Relaxed crystal structures

InSbTe3 (R3m), relaxed in HSE06+D3:
{"group": "R3m", "cell": {"a": 4.211, "c": 29.183}, "sites": [["In", "3a", 0, 0, 0], ["Sb", "3a", 0, 0, 0.2019], ["Te", "3a", 0, 0, 0.3849], ["Te", "3a", 0, 0, 0.6036], ["Te", "3a", 0, 0, 0.812]]}

HoBiTe3 (R3m), relaxed in HSE06+D3:
{"group": "R3m", "cell": {"a": 4.263, "c": 30.292}, "sites": [["Ho", "3a", 0, 0, 0], ["Bi", "3a", 0, 0, 0.1998], ["Te", "3a", 0, 0, 0.3875], ["Te", "3a", 0, 0, 0.6048], ["Te", "3a", 0, 0, 0.8108]]}

ScSbTe3 (R3m), relaxed in HSE06+D3:
{"group": "R3m", "cell": {"a": 4.113, "c": 29.641}, "sites": [["Sc", "3a", 0, 0, 0], ["Sb", "3a", 0, 0, 0.2022], ["Te", "3a", 0, 0, 0.3859], ["Te", "3a", 0, 0, 0.6074], ["Te", "3a", 0, 0, 0.8125]]}
